Relaxed surfaces of BaAlSiAg3 (P-6m2)

Miller indices refer to the conventional cell with roughly a = 5.8 Å, c = 4.0 Å. A slab's termination, or an adsorbate's site, needn't be the most stable one. Unless it was free, the lattice is the bulk crystal's, which may come from another functional.

A (11-21) slab (30 Ag, 10 Al, 10 Ba and 10 Si atoms), relaxed in PBEsol with the first 14 atoms held:
60
Lattice="7.1948 0 0 0.2406 14.3876 0 0 0 27.7879" pbc="T T F"
Ag 4.691 2.536 12.695
Ag 4.812 9.73 12.695
Si 4.636 0.163 13.894
Ag 2.263 1.362 13.889
Al 7.075 2.561 13.894
Ba 2.318 4.959 13.894
Ag 5.915 4.964 13.899
Si 4.756 7.357 13.894
Ag 2.383 8.556 13.889
Al 7.195 9.755 13.894
Ba 2.438 12.153 13.894
Ag 6.036 12.158 13.899
Ag 7.01 0.179 15.093
Ag 7.13 7.372 15.093
Ba 4.776 2.687 8.356
Ba 4.745 9.757 8.382
Ag 0.385 14.238 8.457
Ag 0.928 2.555 9.068
Ag 4.776 6.215 9.135
Ag 1.186 9.764 9.103
Ag 4.906 13.471 9.052
Al 2.472 7.454 9.15
Al 2.505 0.472 9.309
Si 6.953 11.91 9.301
Si 6.941 4.836 9.379
Ag 2.311 12.3 10.07
Ag 2.223 5.026 10.178
Si 2.635 2.558 11.157
Si 2.729 9.838 11.213
Al 4.78 11.839 11.174
Al 4.753 4.709 11.298
Ba 7.117 7.458 11.367
Ba 6.995 0.198 11.512
Ag 7.25 3.658 11.601
Ag 3.609 7.27 11.568
Ag 7.356 10.937 11.605
Ag 3.748 14.35 11.643
Ag 1.043 2.621 16.207
Ag 4.626 6.234 16.223
Ag 1.118 9.988 16.181
Ag 4.7 13.408 16.162
Ba 4.846 9.773 16.267
Ba 4.734 2.488 16.392
Si 7.081 5.195 16.407
Al 2.109 7.434 16.492
Al 1.961 0.104 16.554
Si 7.329 12.561 16.745
Ag 2.343 4.928 17.544
Ag 2.573 12.021 17.747
Si 2.149 9.461 18.431
Si 2.175 2.517 18.492
Al 5.137 12.477 18.549
Ag 7.072 3.758 18.608
Al 4.724 4.984 18.64
Ag 3.53 0.308 18.691
Ag 3.62 7.366 18.692
Ag 7.174 10.804 18.765
Ba 7.091 7.278 19.261
Ag 4.453 10.076 19.307
Ba 0.019 0.336 19.448

A (11-21) slab (15 Ag, 5 Al, 5 Ba and 5 Si atoms), relaxed in PBEsol with the first 12 atoms held:
30
Lattice="7.1948 0 0 -0.1203 7.1938 0 0 0 26.5939" pbc="T T F"
Ag 4.581 4.648 11.501
Ba 2.198 2.235 12.7
Ag 5.795 2.24 12.695
Si 6.954 4.633 12.7
Ag 2.133 5.832 12.705
Al 4.516 7.031 12.7
Ag 6.899 7.006 13.899
Ag 4.571 0.995 15.102
Al 6.954 2.194 15.097
Ag 0.918 4.597 15.093
Ba 4.516 4.592 15.097
Si 2.078 6.99 15.097
Ba 4.448 4.582 7.272
Ag 4.575 0.995 7.945
Ag 0.909 4.646 7.937
Al 6.829 2.365 7.999
Si 2.282 6.814 8.172
Ag 2.086 2.111 9.017
Si 4.571 2.533 10.075
Al 2.39 4.634 10.12
Ba 6.815 6.962 10.155
Ag 7.075 3.478 10.394
Ag 3.359 7.15 10.428
Ag 2.201 2.195 16.376
Si 4.639 2.035 17.389
Ag 6.862 3.44 17.463
Al 1.957 4.617 17.479
Ag 3.36 6.911 17.475
Ba 6.935 7.114 17.919
Ag 4.381 4.407 18.268

A (20-21) slab (30 Ag, 10 Al, 10 Ba and 10 Si atoms), relaxed in PBEsol with the first 18 atoms held:
60
Lattice="10.0896 0 0 -3.4775 11.3249 0 0 0 26.6603" pbc="T T F"
Al 1.567 3.579 11.52
Al -0.172 9.242 11.52
Ba 6.612 2.03 12.244
Ba 4.873 7.693 12.244
Si 1.567 0.481 12.968
Si -0.172 6.144 12.968
Ag 3.22 2.532 13.333
Ag 2.347 5.374 13.333
Ag 7.399 5.37 13.324
Ag 1.481 8.194 13.333
Ag 0.609 11.037 13.333
Ag 5.66 11.033 13.324
Al 4.873 4.595 13.692
Al 3.134 10.257 13.692
Ba -0.172 3.046 14.416
Ba -1.91 8.708 14.416
Si 4.873 1.496 15.14
Si 3.134 7.159 15.14
Ba 5.988 11.118 7.913
Ag 0.638 3.161 9.013
Ag -1.127 9.089 8.99
Si 1.482 9.736 8.979
Ag 5.565 3.285 9.107
Si 3.064 4.068 9.051
Ag 4.661 6.098 9.11
Ag 6.498 0.588 9.233
Al 8.155 2.852 9.224
Al 6.621 7.892 9.242
Ag 3.919 8.796 9.224
Ba 1.055 6.557 9.345
Ba 3.117 0.938 9.748
Si 6.842 5.228 10.326
Si 4.864 10.768 10.876
Ag -0.157 1.504 11.173
Ag -0.97 4.345 11.236
Ag -1.832 7.195 11.245
Ag -2.746 9.989 11.159
Ag 4.125 4.375 11.303
Ag 2.331 10.013 11.3
Ag 2.377 0.725 15.419
Ag 6.522 3.493 15.41
Ag 0.549 6.369 15.405
Ag 4.763 9.258 15.448
Ag 7.433 0.729 15.528
Ag 5.71 6.493 15.518
Al 6.434 11.234 15.867
Al 8.057 5.456 16.064
Ba 1.492 9.792 16.746
Ba 3.534 4.206 17.067
Si 8.133 2.672 17.291
Si 6.366 8.412 17.328
Ag -1.153 7.551 17.443
Ag 0.688 1.832 17.508
Ag -0.03 4.502 17.506
Ag -1.919 10.264 17.593
Ag 5.748 1.676 17.671
Ag 3.928 7.62 17.655
Al 1.416 6.67 17.847
Al 3.157 0.98 17.934
Ba 5.004 11.057 18.914

A (21-31) slab (18 Ag, 6 Al, 6 Ba and 6 Si atoms), relaxed in PBEsol with the first 14 atoms held:
36
Lattice="7.1948 0 0 2.1978 9.8473 0 0 0 26.0218" pbc="T T F"
Ag 7.01 5.122 11.116
Si 4.636 3.958 11.403
Ag 3.477 1.636 11.981
Ba 7.075 1.633 11.987
Ag 4.581 6.552 11.988
Al 4.516 9.154 12.571
Ag 2.133 7.992 12.867
Si 6.954 6.828 13.155
Ba 2.198 4.503 13.738
Ag 5.795 4.506 13.733
Ag 6.899 9.422 13.74
Al 4.636 2.177 14.322
Ag 2.253 1.015 14.619
Si 9.272 9.698 14.906
Ba 4.5 5.173 8.2
Si 2.248 7.674 8.408
Ag 8.067 5.564 8.526
Ag 7.126 0.493 8.653
Al 7.354 3.115 8.934
Ag 4.849 2.1 9.454
Si 2.314 1.331 9.622
Ba 6.645 8.572 9.847
Ag 3.447 8.661 10.334
Ag 2.274 3.759 10.389
Al 2.183 6.379 10.743
Ag 8.184 7.323 15.347
Ag 6.985 2.404 15.427
Ba 4.729 7.41 15.631
Ag 4.52 3.913 16.305
Al 7 4.798 16.359
Si 2.072 2.86 16.651
Ag 2.32 5.457 17.047
Ag 1.12 0.554 17.2
Ba 4.649 0.765 17.596
Al 2.158 8.137 17.575
Ag 7.121 6.945 17.91

A (10-11) slab (15 Ag, 5 Al, 5 Ba and 5 Si atoms), relaxed in PBEsol with the first 15 atoms held:
30
Lattice="5.9234 0 0 2.9617 6.5569 0 0 0 31.2385" pbc="T T F"
Ag 1.475 1.806 12.162
Ag 4.448 1.806 12.162
Ba 5.923 5.087 12.16
Al 2.962 3.749 13.225
Ag 2.962 6.364 13.753
Si 5.923 2.412 14.29
Ba 2.962 1.074 15.355
Ag 4.448 4.35 15.357
Ag 7.398 4.35 15.357
Al 2.962 6.293 16.42
Ag 5.923 2.351 16.948
Si 5.923 4.955 17.485
Ag 1.487 0.336 18.552
Ag 4.437 0.336 18.552
Ba 2.962 3.617 18.55
Ba 5.923 2.364 8.326
Si 2.962 3.683 8.32
Ag 4.505 5.666 9.072
Ag 7.341 5.666 9.072
Al 2.962 1.315 9.839
Ag 2.962 3.879 10.761
Si 5.923 0.121 10.93
Al 5.923 2.191 19.681
Ag 5.923 4.843 20.117
Si 2.962 0.867 20.571
Ag 1.56 2.811 21.736
Ag 4.364 2.811 21.736
Ba 2.962 6.155 22.133
Al 5.923 4.566 22.765
Ag 2.962 0.62 23.093
